Relaxed crystal structures

AgAsS2 (R-3), relaxed in r2SCANh:
{"group": "R-3", "cell": {"a": 13.93, "c": 9.489}, "sites": [["Ag", "18f", -0.0034, 0.4109, 0.1815], ["As", "18f", 0.0443, 0.8806, 0.7988], ["S", "18f", 0.0253, 0.5832, 0.3291], ["S", "18f", 0.0424, 0.882, 0.3155]]}

LiAlS2 (Pna21), relaxed in PBE0:
{"group": "Pna2_1", "cell": {"a": 6.518, "b": 7.868, "c": 6.195}, "sites": [["Li", "4a", 0.0852, 0.6223, 0], ["Al", "4a", 0.0735, 0.1261, 0.0047], ["S", "4a", 0.0639, 0.1135, 0.3694], ["S", "4a", 0.0963, 0.6392, 0.3939]]}

NaYS2 (R-3m), relaxed in r2SCANh:
{"group": "R-3m", "cell": {"a": 3.973, "c": 19.849}, "sites": [["Na", "3a", 0, 0, 0], ["Y", "3b", 0, 0, 0.5], ["S", "6c", 0, 0, 0.2428]]}
